Relaxed surfaces of RaAu2S2 (I41/amd)

Miller indices refer to the conventional cell with roughly a = 6.6 Å, c = 12.9 Å. A slab's termination, or an adsorbate's site, needn't be the most stable one. Unless it was free, the lattice is the bulk crystal's, which may come from another functional.

A (103) slab (24 Au, 12 Ra and 24 S atoms), relaxed in r2SCAN:
60
Lattice="12.3546 0 0 3.581 12.8118 0 0 0 26.7927" pbc="T T F"
S 11.144 5.138 8.272
S 13.06 11.915 8.764
Au 9.136 4.081 8.883
S 3.015 4.455 9.235
S 5.021 10.723 9.294
Ra 3.483 7.753 9.445
Au 5.205 3.823 9.492
Ra 1.887 1.209 9.575
S 7.324 2.994 9.791
Au 12.055 6.599 9.839
Au 7.217 10.201 9.771
Au 11.754 3.619 9.964
Au 13.18 10.016 10.033
S 9.428 9.628 10.122
Ra 10.246 12.647 10.116
Au 10.675 0.415 10.211
Ra 8.306 6.786 10.4
S 13.263 8.015 11.215
S 11.894 1.909 11.515
Au 2.516 4.459 11.501
Au 4.345 10.819 11.51
S 3.827 0.603 12.049
S 5.507 7.15 11.978
Ra 8.915 2.869 12.638
Ra 10.827 9.277 12.953
S 11.678 12.465 13.039
S 9.965 6.01 13.072
Au 5.864 5.307 13.343
Au 13.846 11.687 13.329
Au 5.014 2.052 13.396
Au 6.804 8.458 13.396
Au 12.117 5.228 13.463
Au 7.745 11.608 13.45
S 3.644 10.905 13.721
S 1.931 4.45 13.754
Ra 2.782 7.639 13.839
Ra 1.113 1.235 14.155
S 6.201 3.5 14.743
S 8.102 9.765 14.815
S 10.488 2.194 15.278
Au 9.264 6.097 15.282
Au 11.093 12.456 15.291
S 12.701 8.901 15.578
Ra 5.303 10.129 16.392
Au 11.708 3.689 16.581
Ra 3.363 4.268 16.677
S 4.181 7.287 16.671
Au 10.629 0.484 16.829
Au 12.783 6.899 16.76
S 2.704 1.109 17.002
Au 6.392 6.715 17.021
Au 13.908 10.317 16.953
Ra 8.141 2.894 17.218
Au 4.823 0.28 17.301
Ra 10.126 9.162 17.348
S 8.588 6.192 17.498
S 10.594 12.46 17.557
Au 0.892 0.022 17.91
S 12.903 5 18.028
S 14.82 11.777 18.521

A (103) slab (12 Au, 6 Ra and 12 S atoms), relaxed in r2SCAN with the first 12 atoms held:
30
Lattice="6.6514 0 0 -3.3257 11.8986 0 0 0 26.3242" pbc="T T F"
S 1.663 10.727 11.116
Au 1.663 1.116 11.584
S 4.989 3.403 12.053
Ra 1.663 7.948 12.943
S -1.663 7.958 12.959
Au 0 4.277 13.396
Au 3.326 4.277 13.396
Au -1.663 10.226 13.396
S 1.663 0.595 13.834
Ra 4.989 0.605 13.849
S 1.663 5.15 14.74
Au -1.663 7.437 15.208
S -1.663 8.94 8.423
S 1.663 1.411 9.252
Au 1.663 7.817 9.367
Ra 4.989 1.47 9.506
Au 1.663 3.673 9.626
Au -0.062 9.894 9.771
Au 3.387 9.894 9.771
S 1.663 5.803 10.444
Ra -1.663 6.239 10.357
S 1.663 9.702 15.469
S 4.989 2.24 16.499
Ra 1.663 2.191 16.686
Au -0.048 10.489 16.824
Au 3.374 10.489 16.824
Au 4.989 4.502 16.9
Ra 1.663 7.22 17.326
S -1.663 6.764 17.421
S -1.663 11.285 18.236

A (001) slab (16 Au, 8 Ra and 16 S atoms), relaxed in r2SCAN:
40
Lattice="9.4065 0 0 0 9.4065 0 0 0 28.8866" pbc="T T F"
S 3.675 3.675 7.986
S 8.083 8.083 7.986
Ra 5.879 5.879 8.23
Au 4.836 2.524 9.608
Au 2.524 4.836 9.608
Au 9.234 6.922 9.608
Au 6.922 9.234 9.608
S 5.879 1.176 11.185
Ra 8.331 3.428 11.191
S 1.176 5.879 11.185
Ra 3.428 8.331 11.191
S 1.176 1.176 11.306
S 5.879 5.879 11.336
Au 0.024 0.024 12.945
Au 2.327 2.327 12.945
Au 4.698 4.698 12.925
Au 7.06 7.06 12.925
Ra 5.879 1.176 14.443
S 8.226 3.532 14.359
Ra 1.176 5.879 14.443
S 3.532 8.226 14.359
S 3.523 3.523 14.527
S 8.235 8.235 14.527
Au 7.031 4.727 15.942
Au 4.727 7.031 15.942
Au 9.401 2.357 15.962
Au 2.357 9.401 15.962
S 1.176 1.176 17.551
S 5.879 5.879 17.581
S 5.879 1.176 17.702
Ra 3.627 3.627 17.696
S 1.176 5.879 17.702
Ra 8.131 8.131 17.696
Au 4.531 0.133 19.278
Au 7.227 2.219 19.278
Au 0.133 4.531 19.278
Au 2.219 7.227 19.278
Ra 1.176 1.176 20.657
S 8.379 3.379 20.9
S 3.379 8.379 20.9

A (105) slab (40 Au, 20 Ra and 40 S atoms), relaxed in r2SCAN:
100
Lattice="6.6514 0 0 0 35.6955 0 0 0 28.0008" pbc="T T F"
S 1.584 35.398 8.067
S 4.914 17.877 8.242
Ra 1.565 17.58 8.419
Ra 4.916 35.118 8.532
S 1.671 25.45 8.886
Au 1.624 1.803 9.012
S 4.977 7.175 8.998
Au 4.976 20.016 9.157
S 1.25 14.633 9.302
S 4.612 32.206 9.37
Au 1.621 5.927 9.705
Au 3.484 14.74 9.766
S 5.025 22.174 9.916
Ra 1.698 22.4 9.879
Au 0.17 32.139 9.932
Ra 5 4.139 10.179
S 1.689 3.701 10.295
Au 1.681 34.574 10.254
Au 5.045 16.944 10.362
Au 3.357 7.906 10.468
Au 6.592 7.923 10.466
Au 0.051 25.783 10.472
Au 3.291 25.783 10.473
Ra 4.979 29.045 10.529
Ra 1.65 11.659 10.615
S 5.001 11.623 10.763
S 1.71 29.458 10.903
S 1.675 19.101 11.216
S 5 0.975 11.405
Au 5.131 13.747 11.673
Au 1.909 31.559 11.842
S 1.651 8.634 11.889
S 4.997 26.126 12.003
Ra 1.727 15.936 12.442
S 5.128 15.94 12.471
Ra 5.113 33.456 12.543
S 1.86 33.82 12.451
Au 0.009 19.447 12.785
Au 3.336 19.449 12.791
Au 6.631 1.644 12.93
Au 3.348 1.657 12.897
Au 5 10.694 12.878
S 4.973 5.42 13.02
Ra 5.02 22.944 12.973
Au 1.652 28.455 12.976
Ra 1.651 5.446 13.138
S 1.69 23.094 13.065
S 4.999 30.386 13.645
S 1.675 12.859 13.651
Au 4.995 7.525 13.984
Au 1.669 25.197 14.016
S 5 19.863 14.35
S 1.674 2.336 14.355
S 5.016 9.627 14.936
Ra 4.977 27.276 14.863
Au 4.978 4.267 15.025
Ra 1.694 9.778 15.028
S 1.647 27.302 14.981
Au 1.674 22.027 15.123
Au 0.023 31.065 15.103
Au 3.305 31.078 15.071
Au 0.01 13.272 15.21
Au 3.335 13.275 15.216
S 1.802 16.782 15.53
S 5.185 34.597 15.549
Ra 1.787 34.962 15.458
Ra 5.053 16.786 15.559
S 1.671 6.596 15.998
S 4.977 24.088 16.111
Au 5.234 1.162 16.159
Au 1.805 18.975 16.327
S 1.675 31.747 16.596
S 5.001 13.621 16.785
S 5.036 3.263 17.097
S 1.676 21.099 17.238
Ra 4.976 21.062 17.386
Ra 1.653 3.677 17.472
Au 3.377 6.939 17.529
Au 6.616 6.939 17.528
Au 0.031 24.816 17.532
Au 3.266 24.799 17.535
Au 1.719 15.778 17.638
S 5.015 29.021 17.706
Au 5.007 33.843 17.746
Ra 1.674 28.583 17.822
Au 3.496 0.583 18.068
Ra 5.024 10.322 18.122
S 1.699 10.548 18.085
Au 0.158 17.982 18.235
Au 4.947 26.795 18.296
S 1.287 0.515 18.631
S 4.576 18.089 18.699
Au 1.65 12.705 18.844
S 1.651 25.547 19.003
Au 4.949 30.919 18.989
S 4.997 7.272 19.115
Ra 1.59 33.299 19.469
Ra 4.89 15.142 19.582
S 1.588 14.844 19.759
S 4.91 33.019 19.933
